Relaxed structures: amorphous SiO2/HfO2 with an oxide layer of 75% U and 25% Nd

Each slab has the added oxide between SiO2 below and HfO2 above. Learned potentials melted, quenched and relaxed it. DFT then relaxed only its middle, for up to 12 steps.

A slab (Hf24Nd2O117Si24U6), relaxed in r2SCAN:
173
Lattice="10.5 0 0 0 10.5 0 0 0 30" pbc="T T F"
O 8.124 0.929 5.107
O 9.106 3.44 5.307
O 7.974 6.078 5.251
O 7.489 8.835 5.324
O 5.513 0.102 5.42
O 0.269 1.223 5.379
Si 9.298 1.867 5.745
Si 7.098 10.354 5.768
O 2.879 0.58 5.919
O 4.642 2.486 6.011
Si 8.251 4.642 6.029
O 5.643 7.14 6.044
Si 7.268 7.373 6.004
O 6.774 4.021 6.229
O 1.047 9.253 6.183
Si 1.318 0.357 6.299
Si 4.408 0.924 6.303
O 4.247 4.987 6.266
O 2.831 7.26 6.363
Si 5.257 3.793 6.698
Si 4.265 6.544 6.686
Si 1.547 7.996 7.09
O 7.22 0.104 7.38
O 9.171 1.807 7.365
O 9.016 5.047 7.418
O 0.276 7.023 7.372
O 8.074 7.434 7.438
O 1.049 0.831 7.836
O 4.71 0.629 7.893
Si 9.333 6.546 7.992
O 5.75 8.758 8.197
O 5.366 3.629 8.31
O 4.401 6.579 8.308
Si 6.03 10.327 8.434
Si 10.263 1.562 8.517
O 2.059 8.61 8.497
O 2.837 3.448 8.87
O 0.215 2.995 9.079
Si 5.143 7.676 9.232
Si 4.322 3.35 9.499
O 9.31 6.571 9.596
O 9.598 0.664 9.682
O 6.467 0.338 9.896
Si 1.561 3.328 9.876
Si 2.519 8.622 10.044
O 4.506 1.912 10.216
O 6.212 7.035 10.236
O 4.136 8.527 10.17
O 1.356 4.777 10.501
O 4.59 4.412 10.72
O 10.023 8.817 10.707
O 2.063 7.292 10.825
O 1.884 2.141 10.914
O 2.241 9.979 10.864
Si 5.812 1.35 10.993
Si 9.497 7.327 11.012
Si 9.557 10.351 11.089
O 6.576 2.775 11.464
Si 1.427 5.985 11.531
Si 1.745 0.768 11.746
Si 6.584 6.991 11.812
Si 5.621 4.075 11.937
O 8.161 7.403 11.928
O 8.207 10.293 11.914
O 10.444 6.44 11.952
O 0.179 0.515 12.057
O 6.392 5.454 12.283
O 5.469 0.612 12.374
O 6.034 8.202 12.733
O 2.181 5.502 12.854
O 2.519 0.748 13.153
O 4.904 3.447 13.27
O 0.898 3.042 13.373
Nd 3.99 9.256 13.488
Hf 7.771 9.218 13.623
O 4.186 6.835 14.013
U 6.041 1.93 14.232
O 7.45 3.428 14.232
O 1.941 8.14 14.323
O 9.533 8.707 14.264
O 7.571 0.71 14.37
O 5.006 0.482 14.778
U 1.255 2.037 14.805
U 2.622 6.119 14.775
O 0.9 0.176 15.377
O 2.487 3.999 15.42
O 7.018 8.876 15.434
Si 8.418 3.821 15.477
O 9.785 2.964 15.551
O 8.612 5.403 15.61
Hf 0.461 8.708 15.616
O 3.122 1.49 15.906
O 3.961 9.112 15.856
O 0.803 6.609 16.189
O 5.095 2.99 16.595
O 3.482 6.312 16.581
O 9.095 0.67 16.881
O 7.73 3.227 16.877
Hf 7.68 9.895 16.978
O 1.172 2.367 17.094
U 3.655 10.436 17.129
O 9.389 8.353 17.21
Hf 2.978 3.367 17.301
Hf 9.286 6.197 17.29
O 6.061 0.646 17.359
O 1.81 8.825 17.37
Hf 9.729 2.385 17.751
Hf 2.123 6.911 17.945
O 9.874 4.439 18.055
U 6.138 2.64 18.263
O 1.986 4.812 18.304
O 3.311 1.458 18.487
O 7.733 6.08 18.496
O 4.388 9.228 18.554
O 4.455 4.028 18.786
O 0.297 6.739 18.959
O 7.841 9.601 19
O 0.413 10.356 19.044
O 8.07 1.965 19.139
U 9.921 8.853 19.511
O 0.311 2.645 19.608
O 3.147 6.953 19.706
Hf 0.464 4.637 19.839
O 5.744 1.749 19.921
Hf 7.411 0.472 20.434
Hf 4.17 5.284 20.361
Hf 7.456 5.988 20.447
O 5.578 6.974 20.441
Hf 4.274 8.593 20.415
Nd 1.897 1.334 20.517
O 8.895 7.627 20.494
O 9.201 4.814 20.838
O 2.361 4.351 20.899
O 6.02 4.535 20.884
O 2.538 9.622 20.889
O 5.861 9.755 20.957
O 9.258 10.196 20.989
O 0.601 0.614 22.57
O 4.101 0.621 22.566
O 7.601 0.621 22.568
O 0.605 5.864 22.573
O 4.102 5.872 22.571
O 7.601 5.873 22.574
O 0.603 3.338 22.764
O 4.102 3.346 22.767
O 7.605 3.347 22.762
O 0.602 8.588 22.755
O 4.103 8.594 22.769
O 7.601 8.595 22.767
Hf 2.351 9.708 23.048
Hf 9.353 9.71 23.049
Hf 2.352 4.459 23.056
Hf 5.853 4.463 23.052
Hf 9.355 4.461 23.055
Hf 5.851 9.711 23.054
Hf 0.601 1.87 24.155
Hf 4.101 1.873 24.152
Hf 7.602 1.877 24.151
Hf 0.602 7.125 24.153
Hf 4.101 7.123 24.157
Hf 7.601 7.127 24.158
O 2.35 0.578 24.52
O 5.849 0.583 24.523
O 9.351 0.58 24.522
O 2.354 5.831 24.528
O 5.85 5.832 24.526
O 9.352 5.832 24.526
O 2.35 3.02 24.584
O 5.854 3.023 24.576
O 9.352 3.022 24.581
O 2.347 8.273 24.579
O 5.852 8.274 24.585
O 9.355 8.275 24.578

A slab (Hf24Nd2O117Si24U6), relaxed in r2SCAN:
173
Lattice="10.5 0 0 0 10.5 0 0 0 30" pbc="T T F"
O 7.371 4.934 5.18
O 4.651 5.591 5.152
O 1.428 1.684 5.427
O 9.384 2.866 5.422
O 2.756 3.813 5.388
O 6.246 7.569 5.367
O 9.777 0.232 5.692
Si 6.162 5.963 5.669
O 4.251 1.66 5.854
Si 10.389 1.69 5.996
O 6.855 2.518 6.032
Si 8.045 3.649 6.008
Si 3.29 5.213 5.971
O 2.093 6.323 5.983
O 6.211 10.37 5.993
Si 2.782 2.344 6.076
O 8.3 8.687 6.14
O 0.492 8.458 6.33
Si 6.706 8.83 6.313
Si 5.757 1.38 6.467
Si 9.676 9.382 6.575
Si 1.117 7.121 7.022
O 6.214 5.723 7.275
O 8.59 4.231 7.448
O 3.717 4.89 7.501
O 10.267 6.33 7.508
O 10.495 1.789 7.627
O 2.528 2.356 7.695
O 6.161 8.542 7.81
O 5.701 1.542 8.08
O 9.468 9.701 8.146
O 0.676 4.146 8.312
Si 9.78 4.975 8.274
Si 5.046 5.304 8.306
O 2.06 7.514 8.293
Si 1.121 2.605 8.469
O 5.619 4.033 9.142
O 4.741 6.665 9.135
Si 5.627 8.031 9.219
Si 5.439 2.431 9.405
O 9.25 5.404 9.702
Si 9.799 9.825 9.714
Si 1.577 7.95 9.814
O 4.896 9.341 9.846
O 0.868 9.423 9.787
O 1.449 2.162 10.016
O 3.992 2.345 10.089
O 9.397 0.818 10.223
O 6.813 7.585 10.194
O 6.47 1.759 10.465
O 0.748 6.914 10.714
O 2.886 8.09 10.728
O 9.054 8.729 10.66
Si 2.768 1.796 10.963
Si 3.836 9.317 11.073
O 3.026 0.201 11.192
O 8.933 3.412 11.166
Si 9.224 5.019 11.256
Si 7.934 7.767 11.3
Si 9.299 1.847 11.488
O 8.276 6.247 11.82
Si 6.523 1.713 12.086
O 0.16 1.639 12.313
O 0.007 5.047 12.276
O 4.604 8.757 12.391
O 8.07 1.431 12.466
O 2.811 2.442 12.485
O 5.847 3.119 12.538
O 7.325 8.653 12.575
O 5.809 0.431 12.791
O 3.201 5.178 12.927
U 1.172 6.586 12.88
Si 5.885 9.342 13.141
O 2.213 7.918 13.431
O 10.068 7.652 13.54
U 4.314 3.885 13.797
U 1.185 1.728 14.129
O 1.898 0.109 14.163
O 0.544 3.447 14.392
O 6.027 8.942 14.682
Nd 8.615 8.98 14.71
O 9.555 0.781 14.768
O 5.086 5.287 14.91
O 5.396 2.429 14.956
O 1.496 5.882 15.158
O 2.899 3.051 15.326
O 2.967 8.186 16.17
O 7.435 0.28 16.413
Hf 1.567 4.089 16.355
Nd 5.215 7.376 16.375
O 7.528 7.711 16.528
O 10.024 7.848 16.494
U 9.083 1.4 16.66
O 0.268 2.555 16.679
O 4.032 0.585 16.776
U 5.565 1.664 16.816
U 1.585 7.134 16.85
O 7.188 2.723 16.957
O 10.39 10.427 17.036
O 3.151 5.538 17.067
O 0.286 5.498 17.254
Si 8.768 7.705 17.532
O 4.824 8.675 18.373
O 1.861 3.752 18.576
O 8.656 6.461 18.627
O 1.776 8.863 18.583
O 8.984 8.879 18.637
O 5.313 3.65 18.663
O 5.444 6.195 18.671
O 5.335 0.956 18.819
O 9.079 1.193 18.771
O 1.875 0.903 18.881
O 8.833 3.921 18.928
O 1.803 6.324 19.018
Hf 3.608 10.197 18.973
Hf 3.631 4.975 19.08
Hf 0.127 10.241 19.088
Hf 7.035 4.886 19.181
Hf 0.085 4.939 19.255
Hf 5.311 7.698 20.195
Hf 1.89 2.331 20.32
Hf 5.391 2.265 20.389
Hf 8.778 2.349 20.407
Hf 1.822 7.744 20.426
Hf 8.686 7.758 20.43
O 3.565 3.506 20.512
O 6.977 8.699 20.475
O 3.556 8.851 20.548
O 0.193 3.462 20.598
O 7.005 3.565 20.626
O 0.072 8.793 20.588
O 7.142 6.182 20.748
O 3.673 6.253 20.72
O 0.075 0.971 20.803
O 3.641 0.966 20.755
O 10.459 6.242 20.791
O 7.129 1.131 20.859
O 1.843 2.139 22.473
O 5.337 2.138 22.467
O 8.846 2.141 22.465
O 1.843 7.388 22.469
O 5.341 7.388 22.469
O 8.844 7.391 22.466
O 1.841 4.866 22.663
O 5.338 4.867 22.658
O 8.84 4.869 22.659
O 1.844 10.114 22.661
O 5.339 10.117 22.665
O 8.843 10.12 22.661
Hf 0.094 0.737 22.953
Hf 3.591 0.735 22.958
Hf 7.091 0.734 22.952
Hf 0.09 5.985 22.952
Hf 3.59 5.986 22.954
Hf 7.09 5.986 22.952
Hf 5.339 3.4 24.048
Hf 8.841 3.399 24.047
Hf 8.842 8.652 24.049
Hf 1.841 3.401 24.054
Hf 5.341 8.649 24.053
Hf 1.841 8.65 24.052
O 0.091 2.111 24.424
O 3.592 2.112 24.427
O 7.092 2.111 24.418
O 0.092 7.362 24.421
O 3.591 7.361 24.424
O 7.092 7.361 24.421
O 0.089 4.552 24.478
O 3.591 4.553 24.48
O 7.088 4.55 24.474
O 0.092 9.804 24.478
O 3.59 9.802 24.485
O 7.091 9.802 24.478

A slab (Hf24Nd2O117Si24U6), relaxed in r2SCAN:
173
Lattice="10.5 0 0 0 10.5 0 0 0 30" pbc="T T F"
O 0.847 8.879 5.005
O 0.932 1.259 5.221
O 0.265 6.257 5.332
O 2.784 7.264 5.348
Si 1.23 7.497 5.776
O 1.045 3.868 5.926
Si 0.783 10.255 5.857
O 8.918 4.305 5.995
O 5.348 8.243 5.958
O 4.71 5.647 6.085
Si 10.377 4.962 6.239
Si 4.135 7.156 6.205
Si 1.398 2.364 6.35
O 9.794 10.191 6.453
O 8.168 1.87 6.576
O 4.761 0.127 6.742
O 2.973 2.084 6.652
O 6.418 3.913 6.773
Si 7.937 3.423 6.949
O 2.071 10.156 6.875
Si 5.804 9.42 7.026
O 7.31 9.97 6.958
Si 8.584 0.428 7.2
Si 3.33 0.616 7.281
Si 5.347 4.935 7.401
O 1.03 7.616 7.405
O 0.608 2.029 7.731
O 10.328 5.417 7.801
O 3.703 7.353 7.763
O 4.253 4.157 8.31
O 5.888 6.121 8.423
O 8.192 3.64 8.523
O 5.713 8.797 8.53
Si 0.256 6.779 8.57
O 9.165 0.664 8.722
Si 9.698 2.285 8.72
Si 4.938 7.411 8.82
O 3.46 0.611 8.889
O 9.586 7.583 9.376
O 1.298 6.386 9.759
Si 3.956 3.743 9.855
O 2.865 2.61 10.114
O 10.193 2.691 10.178
O 4.497 7.384 10.338
O 5.417 3.312 10.422
Si 3.07 0.895 10.459
O 3.35 5.026 10.711
O 3.126 9.665 10.825
O 6.982 1.135 10.874
Si 9.181 7.989 10.888
O 8.243 9.287 10.886
O 1.464 0.794 10.98
Si 2.103 5.947 11.068
Si 0.263 1.752 11.382
Si 5.723 2.068 11.423
Si 3.754 8.364 11.374
O 4.382 1.159 11.489
Si 8.03 0.206 11.663
O 8.53 6.731 11.688
O 9.486 0.883 11.936
O 2.542 7.33 11.928
O 10.484 8.381 11.882
O 1.106 5.334 12.214
O 0.77 2.748 12.54
O 4.788 8.534 12.588
O 6.224 2.69 12.816
O 7.39 10.314 13.131
Si 1.166 4.093 13.279
Si 8.213 6.532 13.275
O 6.939 7.46 13.617
U 0.889 8.105 13.682
Si 5.355 7.672 13.812
O 8.014 5.098 13.892
O 2.635 4.059 14.036
O 9.616 7.151 14.033
O 4.591 6.294 14.101
O 0.069 4.417 14.442
O 2.298 9.05 14.406
Nd 6.745 3.466 14.715
O 5.252 1.327 14.876
O 1.667 6.454 14.899
O 0.667 1.813 15.001
O 5.128 8.745 15.036
U 6.517 10.492 15.006
O 8.045 1.469 15.271
O 10.254 9.395 15.318
U 3.316 5.347 15.533
O 7.692 8.929 15.687
O 4.836 4.269 15.999
U 10.063 1.183 16.227
U 10.145 5.115 16.334
O 8.546 6.445 16.485
O 9.032 3.539 16.578
O 3.648 6.918 16.69
Nd 3.533 9.227 16.669
U 9.206 8.404 16.838
O 1.259 4.051 16.917
O 0.421 7.141 17.046
O 5.686 10.45 17.031
O 1.287 0.158 17.099
O 8.998 0.062 17.371
O 7.806 8.34 18.499
O 10.233 5.277 18.735
O 2.374 8.808 18.748
O 7.494 1.944 18.791
O 10.305 1.895 18.763
O 2.293 1.873 18.907
O 5.021 1.95 18.9
O 5.069 5.334 18.932
O 7.526 5.287 18.88
O 2.277 5.377 18.886
O 5.13 8.731 18.872
O 10.324 8.816 18.893
Hf 6.221 0.281 18.953
Hf 1.161 0.136 19.132
Hf 1.179 3.592 19.133
Hf 1.15 7.062 19.135
Hf 6.345 6.978 19.241
Hf 6.356 3.611 19.292
Hf 8.943 1.795 20.285
O 7.822 10.452 20.272
Hf 3.683 1.854 20.402
Hf 8.959 5.285 20.359
Hf 3.679 5.361 20.393
Hf 3.752 8.83 20.383
Hf 8.931 8.783 20.384
O 2.603 0.047 20.593
O 2.583 3.62 20.646
O 2.581 7.137 20.634
O 7.833 3.55 20.69
O 7.785 7.074 20.688
O 5.118 0.1 20.754
O 10.316 0.105 20.791
O 10.364 3.593 20.77
O 10.361 7.01 20.763
O 5.105 3.594 20.876
O 5.108 7.074 20.863
O 3.956 1.834 22.493
O 9.203 1.832 22.49
O 3.951 5.326 22.495
O 9.2 5.326 22.497
O 3.954 8.825 22.497
O 9.203 8.823 22.495
O 1.229 1.829 22.69
O 6.48 1.827 22.685
O 1.226 5.328 22.698
O 6.478 5.326 22.692
O 1.229 8.825 22.693
O 6.479 8.826 22.69
Hf 0.117 0.077 22.977
Hf 5.367 0.077 22.979
Hf 0.114 3.577 22.982
Hf 5.363 3.576 22.978
Hf 0.114 7.077 22.985
Hf 5.364 7.075 22.979
Hf 2.701 1.828 24.077
Hf 7.951 1.828 24.074
Hf 2.7 5.326 24.082
Hf 7.949 5.325 24.08
Hf 2.7 8.825 24.08
Hf 7.949 8.825 24.078
O 3.994 0.079 24.449
O 9.243 0.08 24.444
O 1.554 0.078 24.503
O 6.804 0.079 24.503
O 1.551 3.575 24.509
O 3.992 3.576 24.452
O 6.801 3.576 24.503
O 9.242 3.576 24.454
O 1.551 7.079 24.513
O 3.991 7.076 24.45
O 6.801 7.077 24.506
O 9.241 7.077 24.455
